Relaxed surfaces of Zn3Cu4Ga2 (P4/mmm)

Miller indices refer to the conventional cell with roughly a = 2.9 Å, c = 14.6 Å. A slab's termination, or an adsorbate's site, needn't be the most stable one. Unless it was free, the lattice is the bulk crystal's, which may come from another functional.

A (104) slab (20 Cu, 10 Ga and 15 Zn atoms), relaxed in r2SCAN with the first 15 atoms held:
45
Lattice="2.8797 0 0 0 18.5572 0 0 0 24.7073" pbc="T T F"
Zn 0 9.069 10.503
Cu 1.44 6.965 10.673
Ga 0 4.886 10.864
Ga 0 1.158 11.586
Cu 1.44 17.637 11.776
Zn 0 15.532 11.947
Cu 1.44 13.48 12.159
Zn 0 11.407 12.354
Cu 1.44 9.334 12.549
Zn 0 7.282 12.761
Cu 1.44 5.177 12.931
Ga 0 3.099 13.122
Ga 0 17.928 13.843
Cu 1.44 15.849 14.034
Zn 0 13.745 14.205
Zn 0 0.514 7.297
Ga 0 4.606 7.343
Cu 1.44 2.586 7.384
Zn 0 15.01 7.711
Cu 1.44 17.064 7.714
Zn 0 10.946 8.122
Cu 1.44 12.997 8.084
Ga 0 6.87 8.459
Cu 1.44 8.907 8.459
Ga 0 2.845 9.448
Cu 1.44 0.789 9.499
Zn 0 17.27 9.716
Cu 1.44 15.21 9.877
Zn 0 13.157 10.112
Cu 1.44 11.098 10.268
Cu 1.44 11.716 14.44
Zn 0 9.657 14.595
Cu 1.44 7.604 14.83
Zn 0 5.544 14.991
Cu 1.44 3.468 15.209
Ga 0 1.411 15.26
Cu 1.44 13.907 16.248
Ga 0 15.944 16.249
Cu 1.44 9.817 16.623
Zn 0 11.868 16.585
Cu 1.44 5.75 16.993
Zn 0 7.804 16.997
Cu 1.44 1.67 17.323
Zn 0 3.743 17.41
Ga 0 18.208 17.365

A (105) slab (24 Cu, 12 Ga and 18 Zn atoms), relaxed in r2SCAN with the first 18 atoms held:
54
Lattice="2.8797 0 0 0 20.4696 0 0 0 24.6803" pbc="T T F"
Ga 0 1.999 11.164
Cu 1.44 4.086 11.203
Zn 0 6.196 11.266
Cu 1.44 8.259 11.282
Zn 0 10.341 11.317
Cu 1.44 12.423 11.352
Zn 0 14.486 11.367
Cu 1.44 16.597 11.43
Ga 0 18.684 11.47
Ga 0 20.443 13.211
Cu 1.44 2.06 13.25
Zn 0 4.171 13.313
Cu 1.44 6.233 13.329
Zn 0 8.316 13.364
Cu 1.44 10.398 13.398
Zn 0 12.461 13.414
Cu 1.44 14.571 13.477
Ga 0 16.658 13.517
Ga 0 6.439 7.069
Zn 0 10.495 7.05
Zn 0 14.491 7.097
Zn 0 18.496 7.135
Cu 1.44 8.47 7.15
Cu 1.44 12.49 7.269
Cu 1.44 16.49 7.342
Cu 1.44 0.044 7.446
Ga 0 2.032 7.516
Ga 0 4.019 9.021
Cu 1.44 6.051 9.179
Zn 0 8.179 9.235
Cu 1.44 10.25 9.212
Zn 0 12.323 9.294
Cu 1.44 14.39 9.281
Zn 0 16.46 9.354
Cu 1.44 18.546 9.358
Ga 0 0.136 9.527
Ga 0 18.521 15.153
Cu 1.44 0.111 15.322
Zn 0 2.197 15.326
Cu 1.44 4.267 15.399
Zn 0 6.334 15.387
Zn 0 10.478 15.445
Cu 1.44 8.407 15.468
Cu 1.44 12.606 15.501
Ga 0 14.637 15.659
Ga 0 16.625 17.164
Cu 1.44 18.613 17.235
Cu 1.44 2.166 17.338
Cu 1.44 6.167 17.411
Zn 0 0.161 17.545
Cu 1.44 10.187 17.53
Zn 0 4.165 17.583
Zn 0 8.161 17.63
Ga 0 12.217 17.611

A (110) slab (24 Cu, 12 Ga and 18 Zn atoms), relaxed in r2SCAN:
54
Lattice="4.0726 0 0 0 14.5493 0 0 0 24.3214" pbc="T T F"
Zn 0 2.964 6.925
Zn 0 11.585 6.925
Zn 0 0 7.019
Ga 0 5.933 6.97
Ga 0 8.616 6.97
Cu 2.036 1.53 7.156
Cu 2.036 4.396 7.153
Cu 2.036 10.153 7.153
Cu 2.036 13.019 7.156
Ga 2.036 6.031 9.021
Ga 2.036 8.518 9.021
Zn 2.036 0 9.119
Cu 0 1.544 9.07
Cu 0 4.496 9.127
Cu 0 10.054 9.127
Cu 0 13.005 9.07
Zn 2.036 2.976 9.187
Zn 2.036 11.573 9.187
Zn 0 0 11.081
Zn 0 2.982 11.148
Ga 0 6.043 11.101
Ga 0 8.506 11.101
Zn 0 11.567 11.148
Cu 2.036 1.472 11.181
Cu 2.036 4.559 11.158
Cu 2.036 9.991 11.158
Cu 2.036 13.077 11.181
Cu 0 1.472 13.141
Cu 0 13.077 13.141
Zn 2.036 0 13.24
Zn 2.036 2.982 13.173
Cu 0 4.559 13.163
Ga 2.036 6.043 13.22
Ga 2.036 8.506 13.22
Cu 0 9.991 13.163
Zn 2.036 11.567 13.173
Zn 0 2.976 15.134
Zn 0 11.573 15.134
Zn 0 0 15.202
Cu 2.036 4.496 15.195
Cu 2.036 10.054 15.195
Cu 2.036 1.544 15.251
Ga 0 6.031 15.3
Ga 0 8.518 15.3
Cu 2.036 13.005 15.251
Cu 0 1.53 17.165
Cu 0 4.396 17.168
Cu 0 10.153 17.168
Cu 0 13.019 17.165
Zn 2.036 0 17.303
Zn 2.036 2.964 17.397
Ga 2.036 5.933 17.351
Ga 2.036 8.616 17.351
Zn 2.036 11.585 17.397

A (001) slab (4 Cu, 2 Ga and 3 Zn atoms), relaxed in r2SCAN:
9
Lattice="2.8797 0 0 0 2.8797 0 0 0 26.2145" pbc="T T F"
Ga 0 0 6.916
Cu 1.44 1.44 8.583
Zn 0 0 10.093
Cu 1.44 1.44 11.612
Zn 0 0 13.107
Cu 1.44 1.44 14.602
Zn 0 0 16.121
Cu 1.44 1.44 17.631
Ga 0 0 19.299

A (1 0 10) slab (32 Cu, 16 Ga and 24 Zn atoms), relaxed in r2SCAN with the first 40 atoms held:
72
Lattice="2.8797 0 0 0 32.2641 0 0 0 28.8129" pbc="T T F"
Cu 1.44 30.358 11.665
Cu 1.44 4.597 11.765
Cu 1.44 11.095 11.853
Cu 1.44 17.598 11.953
Ga 0 25.821 12.264
Zn 0 0.076 12.394
Zn 0 6.561 12.459
Zn 0 13.046 12.523
Ga 0 19.565 12.653
Cu 1.44 27.788 12.964
Cu 1.44 2.027 13.064
Cu 1.44 8.525 13.152
Cu 1.44 15.028 13.252
Ga 0 23.251 13.563
Zn 0 29.769 13.693
Zn 0 3.991 13.757
Zn 0 10.476 13.821
Ga 0 16.994 13.951
Cu 1.44 25.218 14.263
Cu 1.44 31.721 14.362
Cu 1.44 5.954 14.451
Cu 1.44 12.457 14.55
Ga 0 20.681 14.862
Zn 0 27.199 14.992
Zn 0 1.42 15.056
Zn 0 7.905 15.12
Ga 0 14.424 15.25
Cu 1.44 22.647 15.561
Cu 1.44 3.384 15.749
Cu 1.44 29.15 15.661
Cu 1.44 9.887 15.849
Ga 0 18.11 16.16
Zn 0 24.629 16.29
Zn 0 5.335 16.418
Zn 0 31.114 16.354
Ga 0 11.854 16.548
Cu 1.44 20.077 16.86
Cu 1.44 0.814 17.048
Cu 1.44 26.58 16.959
Cu 1.44 7.317 17.148
Ga 0 4.228 7.204
Cu 1.44 6.137 7.945
Ga 0 0.941 8.251
Zn 0 8.101 8.48
Cu 1.44 2.946 8.909
Cu 1.44 9.932 9.328
Ga 0 30.859 9.564
Zn 0 5.053 9.768
Zn 0 11.889 9.814
Cu 1.44 7.08 10.428
Cu 1.44 0.647 10.464
Cu 1.44 13.746 10.62
Ga 0 28.325 10.831
Zn 0 2.633 11.032
Zn 0 15.716 11.131
Zn 0 9.087 11.175
Zn 0 28.588 17.638
Zn 0 21.959 17.682
Zn 0 2.777 17.781
Ga 0 9.35 17.982
Cu 1.44 23.929 18.193
Cu 1.44 4.764 18.349
Cu 1.44 30.594 18.385
Zn 0 0.358 19.045
Zn 0 25.786 18.999
Ga 0 6.816 19.249
Cu 1.44 27.743 19.485
Cu 1.44 2.465 19.904
Zn 0 29.574 20.333
Ga 0 4.47 20.562
Cu 1.44 31.538 20.868
Ga 0 1.183 21.609

A (103) slab (20 Cu, 10 Ga and 15 Zn atoms), relaxed in r2SCAN with the first 16 atoms held:
45
Lattice="2.8797 0 0 0 16.9209 0 0 0 26.0507" pbc="T T F"
Ga 0 2.908 10.946
Cu 1.44 11.598 11.082
Zn 0 9.569 11.552
Cu 1.44 7.541 12.022
Ga 0 16.231 12.159
Zn 0 5.535 12.506
Cu 1.44 14.196 12.625
Cu 1.44 3.472 12.956
Zn 0 12.133 13.075
Ga 0 1.438 13.422
Cu 1.44 10.128 13.559
Zn 0 8.099 14.028
Cu 1.44 6.07 14.498
Ga 0 14.761 14.635
Zn 0 4.065 14.982
Cu 1.44 12.726 15.101
Cu 1.44 10.537 7.254
Zn 0 8.52 7.425
Ga 0 2.173 7.496
Cu 1.44 0.184 7.796
Cu 1.44 6.57 8.043
Zn 0 15.048 7.98
Ga 0 4.563 8.287
Cu 1.44 13.054 8.489
Zn 0 11.104 9.114
Cu 1.44 9.006 9.551
Ga 0 0.7 9.814
Zn 0 7 10.051
Cu 1.44 15.597 10.135
Cu 1.44 4.923 10.464
Zn 0 13.569 10.532
Cu 1.44 2.071 15.519
Zn 0 10.645 15.528
Ga 0 0.042 15.759
Cu 1.44 8.633 16.087
Zn 0 6.57 16.47
Cu 1.44 4.45 16.992
Ga 0 13.1 17.259
Cu 1.44 11.111 17.524
Cu 1.44 0.518 17.799
Zn 0 2.554 17.751
Ga 0 15.462 18.056
Zn 0 9.199 18.179
Cu 1.44 7.206 18.447
Zn 0 5.249 18.87

A (106) slab (24 Cu, 12 Ga and 18 Zn atoms), relaxed in r2SCAN with the first 20 atoms held:
54
Lattice="2.8797 0 0 0 22.5882 0 0 0 25.231" pbc="T T F"
Ga 0 19.868 10.742
Ga 0 1.077 10.78
Cu 1.44 3.152 11.008
Zn 0 5.248 11.262
Cu 1.44 7.301 11.465
Zn 0 9.371 11.688
Cu 1.44 11.442 11.911
Zn 0 13.495 12.114
Cu 1.44 15.591 12.368
Ga 0 17.666 12.596
Ga 0 21.462 12.635
Cu 1.44 0.949 12.863
Zn 0 3.045 13.117
Cu 1.44 5.098 13.32
Zn 0 7.169 13.543
Cu 1.44 9.239 13.766
Zn 0 11.292 13.969
Cu 1.44 13.388 14.223
Ga 0 15.463 14.451
Ga 0 19.26 14.489
Ga 0 5.951 7.095
Cu 1.44 7.957 7.384
Zn 0 9.978 7.444
Cu 1.44 11.943 7.85
Zn 0 13.96 7.877
Cu 1.44 15.948 8.306
Zn 0 17.977 8.27
Cu 1.44 19.991 8.676
Ga 0 3.147 8.85
Ga 0 21.991 8.904
Cu 1.44 5.237 9.12
Zn 0 7.404 9.424
Cu 1.44 9.493 9.594
Zn 0 11.563 9.854
Cu 1.44 13.638 10.033
Zn 0 15.697 10.3
Cu 1.44 17.792 10.492
Cu 1.44 21.336 14.739
Zn 0 0.843 14.931
Cu 1.44 2.902 15.198
Zn 0 4.977 15.378
Cu 1.44 7.047 15.637
Zn 0 9.136 15.807
Cu 1.44 11.303 16.111
Ga 0 17.137 16.327
Ga 0 13.393 16.381
Cu 1.44 19.137 16.555
Cu 1.44 0.592 16.925
Zn 0 21.151 16.961
Zn 0 2.579 17.354
Cu 1.44 4.597 17.381
Zn 0 6.561 17.787
Cu 1.44 8.583 17.847
Ga 0 10.589 18.136

A (103) slab (40 Cu, 20 Ga and 30 Zn atoms), relaxed in r2SCAN with the first 36 atoms held:
90
Lattice="2.8797 0 0 0 33.8418 0 0 0 26.5206" pbc="T T F"
Cu 1.44 9.354 10.949
Cu 1.44 26.274 10.949
Zn 0 1.094 11.068
Zn 0 18.014 11.068
Ga 0 7.319 11.416
Ga 0 24.24 11.416
Cu 1.44 16.009 11.552
Cu 1.44 32.93 11.552
Zn 0 13.98 12.022
Zn 0 30.901 12.022
Cu 1.44 11.952 12.492
Cu 1.44 28.872 12.492
Ga 0 3.721 12.629
Ga 0 20.642 12.629
Zn 0 9.946 12.976
Zn 0 26.867 12.976
Cu 1.44 1.686 13.095
Cu 1.44 18.607 13.095
Cu 1.44 7.883 13.426
Cu 1.44 24.804 13.426
Zn 0 16.544 13.545
Zn 0 33.465 13.545
Ga 0 5.849 13.892
Ga 0 22.77 13.892
Cu 1.44 14.539 14.028
Cu 1.44 31.46 14.028
Zn 0 12.51 14.498
Zn 0 29.431 14.498
Cu 1.44 10.481 14.968
Cu 1.44 27.402 14.968
Ga 0 2.25 15.105
Ga 0 19.171 15.105
Zn 0 8.476 15.452
Zn 0 25.397 15.452
Cu 1.44 0.216 15.571
Cu 1.44 17.137 15.571
Zn 0 33.737 7.188
Cu 1.44 31.775 7.615
Cu 1.44 15.04 7.714
Zn 0 13.019 7.888
Zn 0 29.777 7.886
Ga 0 6.666 8.021
Ga 0 23.496 7.954
Cu 1.44 4.673 8.249
Zn 0 2.63 8.305
Cu 1.44 21.514 8.264
Zn 0 19.46 8.445
Cu 1.44 11.063 8.496
Cu 1.44 27.855 8.538
Ga 0 9.059 8.758
Ga 0 25.86 8.794
Cu 1.44 17.492 9.019
Cu 1.44 0.723 9.054
Zn 0 15.529 9.592
Zn 0 32.437 9.583
Cu 1.44 13.429 10.019
Cu 1.44 30.371 9.966
Ga 0 5.118 10.288
Ga 0 22.039 10.283
Cu 1.44 3.093 10.536
Zn 0 11.425 10.517
Zn 0 28.356 10.523
Cu 1.44 20.015 10.588
Cu 1.44 23.396 15.933
Cu 1.44 6.476 15.985
Zn 0 15.056 15.998
Zn 0 31.986 16.004
Ga 0 4.451 16.233
Ga 0 21.372 16.237
Cu 1.44 29.982 16.501
Cu 1.44 13.04 16.554
Zn 0 10.975 16.938
Zn 0 27.882 16.929
Cu 1.44 8.846 17.467
Cu 1.44 25.92 17.502
Ga 0 17.552 17.727
Ga 0 0.511 17.763
Cu 1.44 15.556 17.983
Cu 1.44 32.348 18.025
Zn 0 23.951 18.076
Zn 0 6.94 18.216
Cu 1.44 4.896 18.272
Cu 1.44 21.897 18.256
Ga 0 2.904 18.499
Zn 0 13.634 18.635
Ga 0 19.915 18.567
Zn 0 30.392 18.633
Cu 1.44 28.372 18.806
Cu 1.44 11.636 18.906
Zn 0 9.675 19.332

A (109) slab (32 Cu, 16 Ga and 24 Zn atoms), relaxed in r2SCAN with the first 40 atoms held:
72
Lattice="2.8797 0 0 0 29.7222 0 0 0 28.8979" pbc="T T F"
Cu 1.44 18.126 11.347
Cu 1.44 11.625 11.532
Cu 1.44 5.13 11.727
Cu 1.44 28.351 11.912
Ga 0 20.122 11.96
Zn 0 13.604 12.115
Zn 0 7.122 12.334
Zn 0 0.64 12.554
Ga 0 23.844 12.709
Cu 1.44 15.615 12.757
Cu 1.44 9.114 12.942
Cu 1.44 2.619 13.137
Cu 1.44 25.84 13.322
Ga 0 17.611 13.37
Zn 0 11.093 13.525
Zn 0 4.611 13.744
Zn 0 27.851 13.963
Ga 0 21.333 14.118
Cu 1.44 13.104 14.167
Cu 1.44 6.603 14.351
Cu 1.44 0.108 14.547
Cu 1.44 23.329 14.731
Ga 0 15.1 14.78
Zn 0 8.582 14.935
Zn 0 2.1 15.154
Zn 0 25.34 15.373
Ga 0 18.822 15.528
Cu 1.44 10.593 15.576
Cu 1.44 4.092 15.761
Cu 1.44 27.319 15.956
Cu 1.44 20.817 16.141
Ga 0 12.588 16.189
Zn 0 6.07 16.344
Zn 0 29.311 16.563
Zn 0 22.829 16.783
Ga 0 16.311 16.938
Cu 1.44 8.082 16.986
Cu 1.44 1.581 17.171
Cu 1.44 24.808 17.366
Cu 1.44 18.306 17.551
Ga 0 4.579 7.183
Cu 1.44 6.512 7.845
Zn 0 8.494 8.292
Ga 0 1.347 8.388
Cu 1.44 3.378 8.947
Cu 1.44 10.362 9.054
Zn 0 12.338 9.462
Zn 0 5.519 9.714
Ga 0 28.772 9.796
Cu 1.44 14.227 10.208
Cu 1.44 7.571 10.293
Cu 1.44 1.133 10.597
Zn 0 16.215 10.608
Zn 0 9.597 10.938
Zn 0 3.139 11.081
Ga 0 26.291 11.17
Ga 0 10.142 17.728
Zn 0 3.571 17.817
Zn 0 26.836 17.96
Cu 1.44 5.577 18.301
Zn 0 20.218 18.29
Cu 1.44 28.862 18.605
Cu 1.44 22.206 18.69
Ga 0 7.661 19.102
Zn 0 1.192 19.183
Zn 0 24.095 19.436
Cu 1.44 26.071 19.844
Cu 1.44 3.332 19.951
Ga 0 5.364 20.51
Zn 0 27.939 20.606
Cu 1.44 0.199 21.053
Ga 0 2.132 21.715

A (108) slab (28 Cu, 14 Ga and 21 Zn atoms), relaxed in r2SCAN with the first 27 atoms held:
63
Lattice="2.8797 0 0 0 27.2475 0 0 0 27.4244" pbc="T T F"
Zn 0 14.231 11.62
Cu 1.44 5.748 11.671
Ga 0 24.488 11.683
Zn 0 7.769 12.175
Cu 1.44 16.273 12.157
Cu 1.44 26.513 12.192
Zn 0 1.307 12.729
Cu 1.44 9.79 12.678
Ga 0 18.297 12.666
Cu 1.44 3.313 13.209
Zn 0 11.796 13.158
Ga 0 22.053 13.221
Zn 0 5.334 13.712
Cu 1.44 13.838 13.695
Cu 1.44 24.078 13.73
Cu 1.44 7.355 14.215
Ga 0 15.862 14.204
Zn 0 26.12 14.267
Cu 1.44 0.878 14.747
Zn 0 9.361 14.696
Ga 0 19.618 14.758
Zn 0 2.899 15.25
Cu 1.44 11.403 15.232
Cu 1.44 21.643 15.267
Ga 0 13.427 15.741
Cu 1.44 4.92 15.753
Zn 0 23.685 15.804
Ga 0 4.973 7.172
Cu 1.44 6.934 7.714
Zn 0 8.928 8.061
Ga 0 1.781 8.531
Cu 1.44 10.822 8.736
Cu 1.44 3.841 8.973
Zn 0 12.817 9.003
Zn 0 6.037 9.642
Cu 1.44 14.725 9.676
Zn 0 16.728 9.97
Cu 1.44 8.105 10.106
Ga 0 26.857 10.08
Cu 1.44 18.671 10.629
Zn 0 10.149 10.656
Cu 1.44 1.723 10.765
Zn 0 3.74 11.123
Cu 1.44 12.199 11.1
Ga 0 20.618 11.154
Zn 0 6.928 16.301
Ga 0 17.297 16.27
Cu 1.44 25.717 16.324
Cu 1.44 8.945 16.66
Zn 0 0.519 16.768
Cu 1.44 19.245 16.795
Cu 1.44 2.563 17.318
Ga 0 11.058 17.344
Zn 0 21.187 17.455
Cu 1.44 23.191 17.749
Zn 0 4.631 17.783
Zn 0 25.099 18.421
Cu 1.44 6.827 18.451
Cu 1.44 27.094 18.688
Ga 0 8.887 18.894
Zn 0 1.74 19.363
Cu 1.44 3.734 19.711
Ga 0 5.695 20.253

A (107) slab (28 Cu, 14 Ga and 21 Zn atoms), relaxed in r2SCAN with the first 25 atoms held:
63
Lattice="2.8797 0 0 0 24.8603 0 0 0 27.3014" pbc="T T F"
Cu 1.44 17.001 11.422
Cu 1.44 6.467 11.588
Ga 0 19.053 11.805
Zn 0 8.515 11.965
Ga 0 22.837 12.126
Cu 1.44 10.563 12.343
Cu 1.44 0.028 12.509
Zn 0 12.595 12.698
Zn 0 2.1 12.918
Cu 1.44 14.666 13.107
Cu 1.44 4.132 13.273
Ga 0 16.718 13.49
Zn 0 6.18 13.651
Ga 0 20.502 13.811
Cu 1.44 8.228 14.028
Cu 1.44 22.554 14.194
Zn 0 10.26 14.383
Zn 0 24.625 14.604
Cu 1.44 12.331 14.793
Cu 1.44 1.797 14.959
Ga 0 14.383 15.175
Zn 0 3.845 15.336
Ga 0 18.167 15.497
Cu 1.44 5.893 15.713
Cu 1.44 20.219 15.879
Ga 0 5.412 7.139
Cu 1.44 7.404 7.56
Zn 0 9.417 7.8
Cu 1.44 11.354 8.335
Zn 0 13.361 8.499
Ga 0 2.312 8.701
Cu 1.44 4.386 9.008
Cu 1.44 15.308 9.077
Zn 0 17.336 9.216
Zn 0 6.621 9.537
Cu 1.44 19.321 9.752
Cu 1.44 8.711 9.879
Ga 0 21.299 10.144
Zn 0 10.788 10.294
Ga 0 0.261 10.385
Cu 1.44 12.862 10.629
Cu 1.44 2.423 10.937
Zn 0 14.915 11.05
Zn 0 4.444 11.167
Zn 0 7.916 16.134
Zn 0 22.305 16.252
Cu 1.44 9.937 16.364
Cu 1.44 24.357 16.673
Ga 0 12.099 16.917
Zn 0 1.572 17.007
Ga 0 15.921 17.157
Cu 1.44 3.649 17.423
Cu 1.44 17.899 17.549
Zn 0 5.739 17.764
Zn 0 19.884 18.086
Cu 1.44 21.912 18.224
Cu 1.44 7.974 18.293
Ga 0 10.048 18.601
Zn 0 23.859 18.803
Cu 1.44 1.005 18.966
Zn 0 2.943 19.502
Cu 1.44 4.955 19.741
Ga 0 6.948 20.162

A (221) slab (44 Cu, 22 Ga and 33 Zn atoms), relaxed in r2SCAN with the first 37 atoms held:
99
Lattice="4.0726 0 0 2.0363 29.1697 0 0 0 25.2067" pbc="T T F"
Cu 4.073 1.074 10.538
Zn 2.036 2.548 10.641
Cu 4.073 4.088 10.749
Ga 2.036 5.596 10.854
Ga 2.036 8.065 11.027
Cu 4.073 9.572 11.133
Zn 2.036 11.113 11.24
Cu 4.073 12.586 11.344
Zn 2.036 14.087 11.449
Cu 4.073 15.588 11.554
Zn 2.036 17.062 11.657
Cu 4.073 18.602 11.765
Ga 2.036 20.11 11.87
Ga 2.036 22.579 12.043
Cu 4.073 24.086 12.148
Zn 2.036 25.627 12.256
Cu 4.073 27.1 12.359
Zn 2.036 28.601 12.464
Cu 2.036 0.932 12.569
Zn 4.073 2.406 12.672
Cu 2.036 3.946 12.78
Ga 4.073 5.454 12.886
Ga 4.073 7.923 13.058
Cu 2.036 9.43 13.164
Zn 4.073 10.971 13.272
Cu 2.036 12.444 13.375
Zn 4.073 13.945 13.48
Cu 2.036 15.446 13.585
Zn 4.073 16.92 13.688
Cu 2.036 18.46 13.796
Ga 4.073 19.968 13.901
Ga 4.073 22.436 14.074
Cu 2.036 23.944 14.18
Zn 4.073 25.485 14.287
Cu 2.036 26.958 14.391
Zn 4.073 28.459 14.496
Cu 4.073 0.79 14.601
Zn 2.036 11.517 7.137
Cu 4.073 10.113 7.323
Zn 2.036 14.405 7.315
Cu 4.073 12.923 7.379
Zn 2.036 17.355 7.459
Cu 4.073 15.907 7.563
Ga 2.036 20.312 7.709
Cu 4.073 18.773 7.777
Ga 2.036 22.985 7.879
Cu 4.073 24.497 8.143
Zn 2.036 25.938 8.073
Cu 4.073 27.364 8.376
Zn 2.036 28.879 8.352
Zn 4.073 2.668 8.502
Cu 2.036 1.199 8.565
Ga 4.073 5.592 8.722
Cu 2.036 4.111 8.781
Ga 4.073 8.163 8.89
Cu 2.036 9.693 9
Zn 4.073 11.309 9.328
Cu 2.036 12.784 9.337
Zn 4.073 14.266 9.44
Cu 2.036 15.763 9.505
Zn 4.073 17.207 9.68
Cu 2.036 18.734 9.755
Ga 4.073 20.258 9.786
Ga 4.073 22.743 9.914
Cu 2.036 24.238 10.16
Zn 4.073 25.758 10.268
Cu 2.036 27.214 10.321
Zn 4.073 28.739 10.448
Zn 2.036 2.259 14.666
Cu 4.073 3.79 14.758
Ga 2.036 5.29 15.015
Ga 2.036 7.774 15.171
Cu 4.073 9.301 15.156
Zn 2.036 10.829 15.258
Cu 4.073 12.277 15.411
Zn 2.036 13.778 15.48
Cu 4.073 15.28 15.621
Zn 2.036 16.743 15.663
Cu 4.073 18.289 15.77
Ga 2.036 19.787 16.152
Ga 2.036 22.519 16.206
Cu 4.073 23.92 16.254
Zn 2.036 25.402 16.428
Cu 4.073 26.835 16.376
Cu 2.036 0.664 16.57
Zn 2.036 28.314 16.588
Zn 4.073 2.089 16.843
Cu 2.036 3.529 16.782
Ga 4.073 5.046 17.036
Ga 4.073 7.713 17.21
Cu 2.036 9.264 17.165
Zn 4.073 10.69 17.45
Cu 2.036 12.147 17.361
Ga 4.073 21.565 17.469
Zn 4.073 13.617 17.612
Cu 2.036 15.108 17.566
Cu 2.036 17.869 17.82
Zn 4.073 16.482 17.891
Ga 4.073 19.179 18.238
